Relaxed structures from a DFT study of these cases:
- an O vacancy with added N near the interface of amorphous HfO2 on amorphous In2O3
- an O vacancy near the interface of amorphous HfO2 on amorphous In2O3

They can include metastable forms and reference structures, such as a clean host or a free molecule. Learned potentials proposed many of the starting structures, and made any amorphous part.

A periodic cell (Hf40In52NO157, charge +4, net moment 1 μB), relaxed in r2SCAN:
250
Lattice="11 0 0 0 11 0 0 0 26.2338" pbc="T T T"
O 7.81 3.74 0.053
O 9.624 7.027 0.182
Hf 7.836 8.031 0.262
O 5.887 9.424 0.283
O 0.067 4.378 0.441
Hf 5.794 5.339 0.449
In 1.898 5.424 0.38
In 9.768 0.121 0.525
O 3.982 6.249 0.539
O 1.161 0.76 0.552
O 7.761 0.944 0.689
In 4.203 8.274 0.88
O 2.722 3.522 1.12
O 2.427 9.372 1.109
In 5.905 0.29 1.438
In 0.752 2.69 1.524
In 0.434 8.252 1.459
O 8.761 9.406 1.499
O 3.897 1.093 1.599
O 6.953 6.823 1.625
O 9.957 1.67 1.927
In 8.123 2.835 2.059
O 5.503 4.701 2.32
O 1.258 6.511 2.313
O 6.175 2.133 2.517
In 2.352 10.952 2.55
In 4.215 3.038 2.679
O 4.436 7.728 2.963
O 0.515 9.83 3.037
O 0.255 3.877 3.225
O 8.429 4.599 3.33
In 8.204 9.303 3.424
O 6.318 10.354 3.389
O 1.42 1.582 3.494
In 6.759 5.965 3.514
In 2.984 6.364 3.529
In 10.399 5.625 3.598
In 10.371 0.972 3.905
O 9.942 7.615 3.892
O 8.376 1.823 4.017
O 3.233 4.41 4.195
O 3.413 10.458 4.328
In 6.422 1.228 4.472
O 7.142 7.877 4.486
In 4.939 9.03 4.527
O 4.46 2.149 4.604
In 0.628 8.729 4.79
O 9.354 10.346 4.824
In 1.401 3.352 4.867
O 2.35 7.597 5.104
O 5.87 5.586 5.342
In 8.687 3.439 5.383
O 10.533 2.309 5.558
O 0.798 5.339 5.607
In 4.826 3.865 5.803
O 9.068 5.484 5.772
In 8.769 7.499 5.81
In 3.542 0.842 5.98
O 6.791 2.853 5.993
O 5.68 0.101 6.275
O 4.834 8.317 6.492
O 10.533 8.542 6.544
O 2.025 2.278 6.623
In 2.296 6.402 6.841
O 2.442 10.066 6.773
In 9.204 10.319 6.912
In 5.663 6.554 7.198
O 3.999 5.215 7.345
In 10.497 5.251 7.313
O 7.759 8.699 7.279
O 4.477 2.366 7.432
In 0.107 1.914 7.605
In 6.457 1.657 7.7
O 9.563 3.411 7.682
In 5.796 9.627 7.827
O 10.939 10.906 7.914
O 8.335 0.803 8.021
N 2.317 10.065 8.007
O 1.424 4.761 8.196
In 2.954 3.368 8.465
O 7.111 5.623 8.505
O 1.742 7.45 8.542
O 10.01 6.824 8.59
O 3.112 10.832 8.621
In 0.235 8.888 8.695
In 8.073 7.501 9.128
O 5.78 7.967 9.115
O 6.094 0.079 9.382
O 6.704 2.827 9.445
O 1.324 2.173 9.467
In 8.663 3.715 9.529
O 9.289 9.262 9.666
In 0.984 5.979 9.873
In 5.925 4.742 9.995
In 8.296 0.187 10.101
O 4.135 3.677 10.232
O 10.355 4.645 10.245
In 1.889 0.497 10.581
O 1.015 9.704 10.607
In 5.272 1.683 10.672
O 9.303 1.983 10.707
In 5.255 7.979 11.125
In 0.228 3.014 11.179
O 3.243 7.247 11.221
O 7.653 7.578 11.2
O 7.668 4.426 11.368
O 0.236 7.152 11.427
O 3.575 1.038 11.588
O 1.629 4.751 11.596
O 5.531 5.954 11.631
In 9.54 8.403 11.745
O 6.773 1.124 11.993
In 3.583 5.286 12.091
In 1.787 8.445 12.078
O 8.711 10.334 12.071
O 0.968 1.483 12.501
In 8.152 2.708 12.483
In 7.473 6.075 12.701
In 10.952 5.582 12.882
O 10.148 3.695 12.963
O 5.637 8.803 13.006
O 4.459 3.622 13.133
In 2.908 2.278 13.235
O 0.042 9.037 13.318
In 6.939 10.383 13.27
O 9.314 6.901 13.377
O 3.034 9.042 13.59
In 10.097 10.854 13.595
O 9.14 1.625 14.026
O 3.87 6.064 14.14
O 7.095 3.428 14.214
O 1.575 3.8 14.214
O 6.549 6.04 14.541
Hf 0.005 2.654 14.65
O 8.711 9.419 14.643
O 3.566 0.981 14.684
O 0.667 6.377 14.684
Hf 4.437 8.09 14.756
Hf 5.332 4.307 14.861
In 2.152 10.424 14.863
O 6.787 0.409 15.105
O 0.422 0.579 15.086
Hf 10.354 7.998 15.146
Hf 2.332 5.487 15.51
Hf 7.867 2.229 15.696
O 9.608 3.638 15.704
O 6.191 8.477 15.684
O 1.131 8.79 15.701
O 3.528 3.863 15.927
O 3.808 9.72 16.102
O 9.121 6.518 16.226
Hf 4.851 0.633 16.251
O 5.838 2.608 16.324
O 3.281 7.17 16.298
Hf 7.079 6.851 16.442
Hf 8.011 10.059 16.488
O 9.088 0.813 16.572
O 0.829 2.452 16.619
O 5.653 5.368 16.718
O 9.951 9.287 16.865
Hf 9.323 4.762 17.344
Hf 0.034 0.797 17.443
O 1.673 5.062 17.358
Hf 2.222 8.527 17.388
O 7.989 3.238 17.54
O 6.221 10.73 17.466
O 3.597 1.189 17.659
Hf 2.514 3.133 17.679
O 7.714 8.374 17.725
O 1.469 10.427 17.823
Hf 6.187 4.006 18.045
O 0.62 7.483 18.116
O 7.594 5.644 18.247
O 4.341 3.467 18.565
O 10.562 4.473 18.814
Hf 9.902 8.623 18.819
O 8.468 10.356 18.806
O 10.016 1.589 19.038
O 1.438 1.671 18.969
Hf 6.538 9.678 19.129
O 3.098 9.051 19.203
Hf 2.875 0.152 19.388
Hf 1.179 5.832 19.371
O 5.786 7.855 19.358
O 2.083 3.899 19.647
O 3.12 6.266 19.555
O 9.021 7.211 19.886
O 4.93 10.737 19.881
Hf 0.192 2.939 20.148
O 6.087 4.474 20.1
Hf 7.105 6.415 20.225
O 10.521 9.909 20.214
Hf 8.91 0.593 20.433
Hf 4.064 3.684 20.545
Hf 3.997 7.669 20.498
O 7.193 1.81 20.591
O 0.489 7.403 20.639
O 3.637 1.707 20.795
O 7.171 10.248 21.049
O 0.26 4.906 21.21
O 8.407 5.121 21.243
O 1.917 10.755 21.222
O 9.565 2.474 21.36
Hf 5.609 0.787 21.5
O 5.453 6.663 21.486
Hf 0.845 9.085 21.705
Hf 7.429 3.499 21.844
Hf 9.87 6.507 21.819
O 1.079 2.462 21.999
O 3.182 4.713 22.011
O 7.788 7.57 21.993
O 2.774 8.063 22.046
O 5.355 2.845 22.16
O 9.34 0.102 22.366
O 10.02 8.507 22.601
O 4.274 10.907 22.703
Hf 2.502 1.085 22.795
Hf 8.055 9.537 22.877
Hf 1.31 4.42 23.011
O 6.433 4.797 23.199
O 0.682 6.461 23.241
Hf 10.232 1.787 23.281
Hf 6.429 6.827 23.376
O 6.808 0.341 23.528
O 8.223 2.825 23.531
O 6.146 8.863 23.575
Hf 4.44 4.388 23.658
O 0.851 0.582 23.84
O 2.995 2.812 23.85
O 1.187 8.996 23.812
O 9.236 6.222 23.853
O 4.49 6.456 23.88
O 10.768 3.643 24.018
Hf 2.614 7.308 23.991
O 2.497 5.202 24.529
Hf 5.096 10.346 24.491
Hf 10.479 7.819 24.61
O 3.218 0.419 24.82
O 8.585 8.902 24.753
O 9.346 1.131 24.99
O 3.55 8.886 25.009
Hf 7.418 1.816 25.089
In 9.483 4.773 25.389
O 6.769 6.622 25.393
Hf 1.737 10.22 25.44
O 5.021 3.827 25.545
O 5.527 1.094 25.595
O 1.283 7.294 25.742
In 3.607 2.169 25.916
O 10.862 9.476 26.052

A periodic cell (Hf40In52NO157, charge +4, net moment 1 μB), relaxed in r2SCAN:
250
Lattice="11 0 0 0 11 0 0 0 26.2338" pbc="T T T"
O 10.854 9.494 0.02
Hf 5.615 5.42 0.293
Hf 7.749 8.135 0.262
O 5.799 9.489 0.329
In 1.848 5.564 0.436
O 9.515 7.112 0.426
O 3.885 6.364 0.486
In 9.791 0.259 0.618
O 10.796 4.568 0.574
O 1.075 0.811 0.655
O 7.693 0.927 0.728
O 2.611 3.64 1.07
In 4.238 8.258 1.232
O 2.586 9.555 1.256
In 5.727 0.346 1.456
O 6.513 7.171 1.601
O 8.654 9.483 1.621
O 3.759 1.266 1.676
In 0.716 2.858 1.663
In 10.864 8.564 1.935
O 9.904 1.865 1.996
In 7.944 2.844 2.002
O 5.546 4.602 2.1
O 1.162 6.882 2.123
In 10.129 5.676 2.335
In 2.138 0.161 2.563
O 6.108 2.036 2.635
In 4.193 3.09 2.775
O 8.33 4.761 3.031
O 0.687 4.518 3.156
O 4.172 7.422 3.223
In 6.459 6.031 3.339
O 0.298 10.154 3.313
O 9.71 7.51 3.377
In 7.612 9.255 3.376
O 5.711 10.219 3.395
O 1.296 1.848 3.529
In 2.262 6.311 3.824
O 8.295 2.088 4.002
In 10.18 1.154 4.093
O 3.365 4.463 4.287
O 7.095 7.646 4.545
In 6.509 1.072 4.598
In 4.29 8.949 4.65
O 2.88 10.572 4.627
O 4.51 2.11 4.686
O 8.248 10.563 4.85
In 1.379 3.546 4.899
In 8.422 3.86 5.158
O 6.349 5.201 5.234
O 2.353 7.948 5.262
In 1.02 9.64 5.317
O 10.388 2.974 5.436
In 9.126 7.482 5.366
O 1.337 5.565 5.773
In 4.897 3.857 5.891
O 10.715 0.271 5.96
O 9.154 5.587 5.997
In 3.503 1.009 6.123
O 6.841 2.76 6.083
O 10.534 8.635 6.43
O 5.587 0.119 6.465
O 4.753 8.2 6.567
O 1.85 2.33 6.651
In 6.31 6.747 6.682
In 8.98 10.164 6.816
In 2.799 6.666 7.024
O 7.811 8.277 7.04
In 10.783 5.288 7.242
In 10.744 1.907 7.314
O 4.57 5.462 7.406
O 4.434 2.462 7.524
O 1.536 10.271 7.614
N 2.839 10.472 7.641
In 6.582 1.676 7.788
O 8.696 0.933 7.914
O 9.831 3.611 8.025
In 5.388 9.717 8.014
O 1.694 4.87 8.284
O 7.322 5.691 8.446
In 2.736 3.133 8.551
O 10.273 6.811 8.682
O 1.994 7.527 8.692
In 0.31 8.718 8.677
O 3.399 10.505 8.872
In 8.227 7.554 9.019
O 9.343 9.505 9.078
O 5.975 8.177 9.186
In 5.599 4.915 9.329
O 6.309 0.241 9.366
O 1.176 1.937 9.418
O 6.685 3.039 9.407
In 8.635 4.02 9.656
In 1.099 5.939 9.948
In 8.412 0.237 10.034
O 4.08 3.702 10.155
In 2.004 0.354 10.518
O 10.402 4.735 10.571
O 0.952 9.636 10.613
O 9.277 2.029 10.705
In 5.394 1.935 10.803
In 0.219 2.891 11.136
O 7.908 7.532 11.087
In 5.257 7.946 11.069
O 3.29 7.178 11.246
O 5.605 5.885 11.255
O 3.626 1.118 11.496
O 7.753 4.363 11.544
O 0.335 7.112 11.492
O 1.733 4.603 11.628
In 9.639 8.287 11.902
O 8.856 10.255 11.937
In 3.725 5.152 11.968
O 6.838 1.094 12.051
In 1.857 8.401 12.086
O 0.966 1.268 12.439
In 8.232 2.664 12.565
In 7.43 6.076 12.598
In 10.931 5.447 12.814
O 5.782 8.702 12.924
O 10.257 3.519 13.029
O 4.584 3.479 13.05
In 2.933 2.202 13.219
In 7.087 10.313 13.255
O 9.32 6.799 13.415
O 0.141 8.994 13.358
In 10.31 10.89 13.399
O 3.148 8.977 13.576
O 3.861 5.926 14.044
O 9.173 1.486 14.073
O 1.648 3.631 14.247
O 7.164 3.378 14.32
O 6.418 6.057 14.422
O 8.796 9.37 14.601
O 3.629 0.894 14.656
Hf 0.04 2.554 14.716
O 0.677 6.258 14.656
Hf 4.54 7.924 14.664
Hf 5.367 4.213 14.828
In 2.217 10.331 14.863
O 6.832 0.31 15.108
O 0.492 0.498 15.1
Hf 10.393 7.916 15.158
Hf 2.36 5.393 15.46
O 6.25 8.43 15.575
O 1.175 8.714 15.723
Hf 7.898 2.105 15.751
O 9.637 3.521 15.763
O 3.591 3.785 15.916
O 3.839 9.632 16.139
O 9.109 6.403 16.198
O 3.356 7.069 16.225
Hf 4.89 0.54 16.258
O 5.869 2.495 16.364
Hf 7.109 6.789 16.401
Hf 8.051 9.936 16.472
O 9.141 0.688 16.634
O 0.868 2.38 16.672
O 5.741 5.268 16.664
O 9.908 9.028 16.913
O 1.745 4.988 17.348
Hf 9.327 4.685 17.362
Hf 2.341 8.458 17.357
Hf 0.071 0.74 17.495
O 6.293 10.706 17.488
O 8.016 3.143 17.594
O 3.595 1.088 17.656
Hf 2.561 3.063 17.678
O 7.535 8.299 17.687
O 1.408 10.289 17.924
Hf 6.221 3.932 18.047
O 0.739 7.391 18.108
O 7.609 5.583 18.267
O 4.378 3.392 18.575
O 10.599 4.425 18.81
Hf 10.108 8.563 18.941
O 8.547 10.2 18.862
O 1.466 1.599 19.009
O 10.034 1.532 19.076
Hf 6.582 9.617 19.135
O 3.16 8.977 19.205
Hf 2.9 0.082 19.418
Hf 1.226 5.771 19.354
O 5.802 7.819 19.468
O 2.11 3.835 19.646
O 3.165 6.192 19.601
O 9.03 7.211 19.893
O 4.954 10.681 19.908
O 6.119 4.423 20.112
Hf 0.212 2.891 20.166
Hf 7.125 6.37 20.235
O 10.564 9.922 20.34
Hf 8.927 0.523 20.464
Hf 4.08 3.636 20.546
Hf 4.012 7.615 20.548
O 7.206 1.756 20.637
O 0.465 7.44 20.593
O 3.669 1.66 20.801
O 7.182 10.203 21.084
O 0.279 4.891 21.201
O 8.427 5.106 21.3
O 1.965 10.694 21.271
O 9.573 2.442 21.387
Hf 5.604 0.74 21.524
O 5.462 6.577 21.543
Hf 9.897 6.509 21.847
Hf 0.874 9.059 21.799
Hf 7.453 3.458 21.86
O 1.085 2.429 22.016
O 3.184 4.676 22.013
O 7.801 7.547 22.031
O 2.786 8.031 22.097
O 5.368 2.824 22.177
O 9.307 0.085 22.419
O 10.022 8.482 22.677
O 4.269 10.905 22.774
Hf 2.479 1.036 22.855
Hf 8.043 9.513 22.918
Hf 1.323 4.416 23.015
O 0.69 6.458 23.186
Hf 10.245 1.738 23.306
O 6.466 4.747 23.254
Hf 6.452 6.783 23.4
O 6.797 0.302 23.577
O 8.255 2.842 23.585
Hf 4.448 4.339 23.628
O 6.153 8.817 23.676
O 0.82 0.549 23.862
O 2.989 2.783 23.852
O 9.28 6.219 23.929
O 1.167 8.996 23.894
O 4.539 6.387 23.992
O 10.829 3.588 24.085
Hf 2.629 7.285 24.054
O 2.467 5.186 24.545
Hf 5.033 10.303 24.575
Hf 10.48 7.809 24.715
O 8.605 8.935 24.823
O 3.139 0.393 24.913
O 9.336 1.119 25.03
Hf 7.384 1.74 25.094
O 3.524 8.869 25.063
In 9.328 4.578 25.212
O 6.905 6.561 25.417
O 4.921 3.83 25.538
O 5.449 1.111 25.624
Hf 1.761 10.103 25.605
O 1.252 7.292 25.654
In 3.489 2.21 25.937
O 7.739 3.64 26.214

A periodic cell (Hf40In52NO157, charge +3, net moment 2 μB), relaxed in r2SCAN:
250
Lattice="11 0 0 0 11 0 0 0 26.2338" pbc="T T T"
In 1.863 5.508 0.31
Hf 7.759 8.117 0.26
O 5.785 9.507 0.275
Hf 5.67 5.457 0.38
O 9.571 7.138 0.396
In 9.709 0.191 0.504
O 10.832 4.566 0.474
O 3.904 6.371 0.488
O 1.066 0.834 0.552
O 7.678 0.963 0.639
O 2.597 3.594 1.044
In 4.12 8.361 0.993
O 2.3 9.441 1.203
In 5.804 0.349 1.409
O 8.644 9.528 1.522
O 3.796 1.17 1.586
In 0.648 2.801 1.564
O 6.639 7.07 1.578
In 0.156 8.445 1.713
O 9.853 1.744 1.905
In 7.977 2.893 1.98
O 1.298 6.644 2.094
O 5.422 4.728 2.218
In 10.133 5.683 2.273
In 2.151 0.146 2.461
O 6.084 2.129 2.507
In 4.126 3.105 2.647
O 8.298 4.83 2.75
O 0.171 4.15 3.139
O 4.275 7.822 3.054
O 0.303 10.108 3.214
O 1.348 1.798 3.428
In 6.672 6.005 3.398
O 9.995 7.545 3.36
In 7.933 9.301 3.398
O 6.026 10.341 3.39
In 2.771 6.413 3.543
In 10.166 0.979 3.873
O 8.27 2.094 3.969
O 3.194 4.484 4.143
O 7.354 7.689 4.448
In 6.396 1.206 4.49
O 2.855 10.455 4.498
O 4.436 2.213 4.551
In 4.598 9.158 4.664
In 1.205 3.583 4.808
O 8.742 10.579 4.834
In 1.099 9.171 4.943
O 2.504 7.689 5.166
O 6.204 5.354 5.302
In 9.235 7.208 5.367
O 10.497 2.206 5.502
In 8.637 3.341 5.61
In 4.793 3.945 5.766
O 0.917 5.47 5.778
In 3.364 1.066 5.912
O 9.088 5.287 5.963
O 5.305 0.034 6.138
O 6.761 2.612 6.137
O 10.58 8.64 6.244
O 1.907 2.502 6.519
O 4.948 8.268 6.484
In 8.868 9.957 6.821
In 2.444 6.476 6.946
In 6.088 6.572 7.043
O 7.984 7.99 7.07
O 1.997 9.726 7.113
O 4.218 5.39 7.226
O 4.329 2.522 7.343
In 10.6 5.055 7.418
In 0.174 1.726 7.518
N 2.226 10.888 7.481
O 9.56 3.15 7.67
In 6.093 1.515 7.761
In 5.582 9.574 7.986
O 10.374 10.874 7.969
O 7.409 10.839 8.121
O 1.566 4.875 8.256
In 2.97 3.465 8.555
O 7.284 5.313 8.588
O 10.243 6.75 8.592
O 1.845 7.549 8.611
In 0.245 8.864 8.621
O 4.582 0.166 8.999
O 6.021 7.803 9.004
In 8.244 7.254 9.105
O 1.424 2.062 9.352
In 8.614 3.556 9.488
O 6.589 2.482 9.556
O 9.43 9.034 9.704
In 2.571 0.335 9.827
In 0.976 5.992 9.904
O 10.46 4.402 9.975
In 5.961 4.611 10.073
In 8.479 10.879 10.086
O 4 4.158 10.193
O 1.311 9.833 10.335
O 9.283 1.805 10.623
In 5.505 0.999 10.838
O 6.495 10.102 10.805
In 0.291 2.864 11.12
In 5.601 8.071 11.116
O 3.498 7.441 11.222
O 7.861 7.394 11.188
O 7.734 4.316 11.321
O 3.546 1.185 11.439
O 0.401 7.18 11.487
O 1.661 4.757 11.599
O 5.686 5.979 11.655
In 9.637 8.316 11.838
In 1.939 8.603 11.928
In 3.659 5.442 12.007
O 8.905 10.306 12.106
O 6.695 1.267 12.462
In 8.227 2.665 12.487
In 7.581 5.959 12.738
O 0.933 1.643 12.772
O 10.174 3.708 12.858
In 0.147 5.537 12.986
In 2.964 2.336 13.122
O 4.447 3.738 13.129
O 5.795 8.67 13.162
In 7.041 10.321 13.202
O 0.173 9.07 13.292
O 9.434 6.83 13.424
O 3.116 9.115 13.551
In 10.218 10.88 13.61
O 9.215 1.633 14.046
O 3.925 6.134 14.149
O 7.175 3.529 14.214
O 1.558 3.978 14.238
O 3.612 1.062 14.631
Hf 0.093 2.672 14.603
O 6.63 6.074 14.575
Hf 4.511 8.131 14.728
O 8.781 9.404 14.656
Hf 5.374 4.346 14.832
O 0.736 6.456 14.772
In 2.214 10.479 14.802
O 6.85 0.384 15.133
O 0.465 0.579 15.171
Hf 10.421 8.031 15.164
Hf 2.409 5.545 15.529
Hf 7.907 2.243 15.655
O 9.656 3.672 15.658
O 1.179 8.872 15.703
O 6.207 8.494 15.809
O 3.563 3.888 15.927
O 3.839 9.785 16.076
Hf 4.895 0.656 16.203
O 5.874 2.635 16.288
O 9.179 6.565 16.265
O 3.338 7.219 16.336
Hf 7.112 6.868 16.46
Hf 8.036 10.088 16.485
O 9.108 0.84 16.587
O 0.873 2.49 16.603
O 5.676 5.386 16.725
O 10.006 9.361 16.888
Hf 9.371 4.772 17.293
Hf 0.069 0.807 17.403
O 1.733 5.097 17.382
Hf 2.256 8.569 17.366
O 8.026 3.26 17.503
O 6.23 10.755 17.483
O 3.635 1.205 17.64
Hf 2.551 3.155 17.648
O 7.8 8.392 17.773
O 1.49 10.451 17.87
Hf 6.223 4.013 18.019
O 0.646 7.515 18.111
O 7.625 5.647 18.257
O 4.377 3.476 18.563
O 10.593 4.487 18.789
Hf 9.899 8.64 18.8
O 8.468 10.399 18.812
O 10.044 1.593 19.034
O 1.466 1.702 18.954
Hf 6.552 9.698 19.121
O 3.137 9.07 19.196
Hf 1.204 5.854 19.343
Hf 2.899 0.18 19.358
O 5.809 7.864 19.361
O 2.107 3.916 19.647
O 3.143 6.274 19.593
O 9.046 7.214 19.908
O 4.941 10.749 19.9
Hf 0.208 2.954 20.112
O 6.121 4.481 20.104
Hf 7.125 6.427 20.205
O 10.493 9.916 20.237
Hf 8.926 0.607 20.419
Hf 4.073 3.705 20.524
Hf 4.01 7.703 20.496
O 7.197 1.82 20.601
O 0.507 7.431 20.636
O 3.651 1.732 20.8
O 7.174 10.255 21.06
O 0.258 4.921 21.193
O 1.913 10.774 21.207
O 8.415 5.151 21.279
O 9.57 2.494 21.352
Hf 5.613 0.801 21.507
O 5.463 6.675 21.489
Hf 0.834 9.113 21.698
Hf 7.433 3.521 21.825
Hf 9.896 6.54 21.803
O 1.077 2.47 21.979
O 3.19 4.739 22.003
O 7.792 7.601 22.01
O 2.788 8.109 22.056
O 5.368 2.868 22.173
O 9.331 0.118 22.37
O 10.018 8.519 22.63
O 4.254 10.93 22.713
Hf 2.486 1.087 22.778
Hf 8.054 9.548 22.873
Hf 1.323 4.441 22.966
Hf 10.245 1.783 23.25
O 6.442 4.816 23.215
O 0.688 6.478 23.195
Hf 6.42 6.852 23.365
O 6.782 0.374 23.508
O 8.272 2.922 23.548
Hf 4.445 4.402 23.63
O 6.139 8.889 23.619
O 0.83 0.585 23.828
O 2.992 2.824 23.814
O 1.153 9.027 23.817
O 9.268 6.242 23.894
O 4.496 6.472 23.912
O 10.846 3.609 24.05
Hf 2.599 7.335 23.982
O 2.481 5.22 24.503
Hf 5.042 10.369 24.506
Hf 10.471 7.82 24.653
O 3.154 0.429 24.844
O 8.579 8.93 24.776
O 9.316 1.154 24.957
Hf 7.373 1.814 25.038
O 3.49 8.921 25.061
In 9.326 4.592 25.154
O 6.852 6.61 25.372
O 4.918 3.897 25.549
Hf 1.687 10.203 25.456
O 5.454 1.156 25.558
O 1.239 7.323 25.645
In 3.519 2.224 25.878
O 10.822 9.506 26.131
O 7.722 3.678 26.167

A periodic cell (Hf40In52NO157, charge +3, net moment 2 μB), relaxed in r2SCAN:
250
Lattice="11 0 0 0 11 0 0 0 26.2338" pbc="T T T"
In 1.87 5.532 0.346
Hf 7.757 8.123 0.262
O 5.744 9.502 0.299
Hf 5.656 5.467 0.356
O 9.558 7.144 0.409
In 9.721 0.208 0.504
O 10.834 4.584 0.48
O 3.898 6.379 0.462
O 1.056 0.838 0.557
O 7.679 0.952 0.63
O 2.596 3.609 1.04
In 4.125 8.322 1.106
O 2.312 9.44 1.21
In 5.796 0.351 1.401
O 8.647 9.537 1.525
O 3.8 1.206 1.566
In 0.649 2.827 1.562
O 6.58 7.124 1.584
In 0.128 8.484 1.746
O 9.847 1.783 1.896
In 7.956 2.92 1.963
O 1.254 6.688 2.135
O 5.481 4.701 2.178
In 10.125 5.706 2.279
In 2.154 0.175 2.422
O 6.094 2.111 2.505
In 4.145 3.124 2.633
O 8.288 4.865 2.709
O 0.236 4.208 3.14
O 4.186 7.69 3.144
O 0.278 10.164 3.228
O 1.353 1.815 3.431
In 6.642 6.016 3.387
O 9.926 7.596 3.361
In 7.904 9.297 3.387
O 6.004 10.329 3.393
In 2.514 6.404 3.779
In 10.129 1.015 3.865
O 8.266 2.148 3.962
O 3.252 4.481 4.134
O 2.935 10.5 4.371
In 6.416 1.19 4.49
O 4.473 2.224 4.541
O 7.292 7.704 4.466
In 4.567 9.117 4.656
In 1.248 3.554 4.791
O 8.682 10.603 4.84
In 1.104 9.372 5.001
O 6.384 5.259 5.321
O 2.492 7.887 5.284
In 9.218 7.294 5.36
O 10.486 2.235 5.492
In 8.604 3.418 5.598
In 4.826 3.964 5.745
O 9.335 5.313 5.747
O 1.188 5.552 5.658
In 3.361 1.08 5.856
O 5.246 0.031 6.173
O 6.8 2.56 6.153
O 10.589 8.736 6.304
O 4.927 8.254 6.502
O 1.899 2.511 6.551
In 8.828 9.992 6.837
N 1.702 10.784 6.789
In 2.592 6.592 7.014
In 6.151 6.595 7.001
O 8.006 7.966 7.061
O 4.313 5.442 7.181
O 4.325 2.548 7.309
In 10.731 5.134 7.274
In 0.112 1.742 7.502
O 9.609 3.286 7.633
In 6.058 1.505 7.761
O 2.087 10.154 7.791
In 5.503 9.575 8.024
O 7.339 10.809 8.123
O 10.207 10.965 8.112
O 1.618 4.921 8.208
In 2.927 3.405 8.543
O 7.319 5.301 8.573
O 10.261 6.718 8.554
O 1.852 7.594 8.649
In 0.225 8.869 8.669
O 4.468 0.172 9.005
O 6.034 7.797 8.994
In 8.255 7.23 9.109
O 1.415 1.997 9.327
O 6.577 2.473 9.547
In 8.656 3.61 9.467
O 9.409 8.993 9.705
In 0.976 5.965 9.897
In 2.523 0.296 9.952
O 10.505 4.388 10.024
In 5.957 4.59 10.037
In 8.512 10.89 10.036
O 3.982 4.171 10.137
O 1.222 9.833 10.451
O 9.276 1.829 10.601
In 5.495 1 10.833
O 6.482 10.109 10.77
In 0.284 2.829 11.137
In 5.61 8.066 11.109
O 3.499 7.441 11.221
O 7.853 7.381 11.188
O 7.737 4.311 11.3
O 3.548 1.214 11.478
O 0.379 7.157 11.473
O 1.677 4.751 11.606
O 5.685 5.961 11.62
In 9.622 8.306 11.849
In 3.668 5.431 11.992
In 1.924 8.553 11.969
O 8.912 10.31 12.074
O 6.69 1.263 12.458
In 8.222 2.658 12.471
In 7.569 5.939 12.732
O 0.919 1.601 12.767
O 10.173 3.688 12.87
In 0.134 5.519 12.972
O 4.46 3.734 13.121
In 2.952 2.353 13.165
O 5.799 8.672 13.152
In 7.051 10.322 13.191
O 0.157 9.038 13.305
O 9.422 6.808 13.42
O 3.117 9.103 13.564
In 10.236 10.877 13.576
O 9.207 1.615 14.036
O 3.917 6.126 14.138
O 7.184 3.533 14.208
O 1.567 3.935 14.232
O 3.602 1.054 14.646
Hf 0.081 2.651 14.61
O 6.607 6.08 14.565
O 8.781 9.401 14.641
Hf 4.522 8.116 14.723
Hf 5.376 4.339 14.829
O 0.732 6.432 14.758
In 2.216 10.465 14.821
O 6.848 0.376 15.129
O 0.459 0.56 15.168
Hf 10.419 8.02 15.16
Hf 2.408 5.535 15.524
Hf 7.904 2.231 15.648
O 9.656 3.657 15.662
O 1.182 8.846 15.705
O 6.218 8.49 15.803
O 3.564 3.88 15.921
O 3.847 9.77 16.081
Hf 4.898 0.644 16.207
O 5.874 2.627 16.279
O 9.175 6.548 16.259
O 3.343 7.203 16.332
Hf 7.115 6.859 16.458
Hf 8.036 10.076 16.476
O 9.107 0.831 16.583
O 0.873 2.473 16.603
O 5.681 5.377 16.722
O 10.003 9.343 16.88
Hf 9.369 4.758 17.296
Hf 0.068 0.793 17.404
O 1.733 5.085 17.377
Hf 2.26 8.55 17.371
O 8.024 3.247 17.5
O 6.236 10.747 17.483
O 3.64 1.195 17.644
Hf 2.551 3.144 17.647
O 7.798 8.38 17.77
O 1.497 10.438 17.86
Hf 6.224 4.004 18.018
O 0.646 7.503 18.115
O 7.627 5.636 18.257
O 4.377 3.47 18.56
O 10.594 4.476 18.79
Hf 9.898 8.629 18.799
O 8.473 10.385 18.81
O 10.046 1.582 19.031
O 1.468 1.688 18.953
Hf 6.554 9.686 19.12
O 3.135 9.058 19.2
Hf 1.204 5.844 19.348
Hf 2.901 0.168 19.36
O 5.809 7.853 19.363
O 2.109 3.905 19.644
O 3.142 6.269 19.591
O 9.048 7.205 19.909
O 4.943 10.732 19.905
Hf 0.211 2.942 20.113
O 6.122 4.471 20.102
Hf 7.126 6.418 20.208
O 10.499 9.904 20.233
Hf 8.926 0.597 20.416
Hf 4.073 3.69 20.523
Hf 4.011 7.692 20.503
O 7.196 1.806 20.6
O 0.51 7.419 20.642
O 3.653 1.719 20.798
O 7.177 10.241 21.057
O 0.262 4.912 21.195
O 1.916 10.761 21.207
O 9.572 2.484 21.345
O 8.417 5.143 21.282
Hf 5.615 0.785 21.515
O 5.467 6.665 21.494
Hf 0.836 9.102 21.703
Hf 7.434 3.509 21.821
Hf 9.899 6.531 21.809
O 1.077 2.46 21.979
O 3.191 4.73 22
O 7.793 7.595 22.011
O 2.789 8.094 22.064
O 5.37 2.858 22.171
O 9.332 0.107 22.364
O 10.018 8.511 22.634
O 4.251 10.921 22.721
Hf 2.485 1.076 22.78
Hf 8.052 9.544 22.875
Hf 1.326 4.435 22.976
Hf 10.247 1.772 23.244
O 6.447 4.804 23.216
O 0.684 6.465 23.204
Hf 6.433 6.84 23.369
O 6.783 0.357 23.497
O 8.273 2.902 23.536
Hf 4.447 4.396 23.624
O 6.141 8.873 23.635
O 0.829 0.569 23.822
O 2.989 2.819 23.81
O 1.149 9.011 23.822
O 9.264 6.239 23.898
O 4.509 6.459 23.921
Hf 2.606 7.324 23.997
O 10.846 3.597 24.052
O 2.481 5.214 24.512
Hf 5.027 10.346 24.52
Hf 10.47 7.814 24.661
O 8.579 8.93 24.781
O 3.145 0.426 24.852
O 9.319 1.139 24.947
Hf 7.374 1.797 25.028
O 3.483 8.915 25.057
In 9.332 4.586 25.156
O 6.876 6.6 25.38
O 5.454 1.146 25.544
O 4.919 3.893 25.545
Hf 1.699 10.175 25.458
O 1.237 7.321 25.654
In 3.517 2.23 25.868
O 7.73 3.66 26.145
O 10.825 9.508 26.143
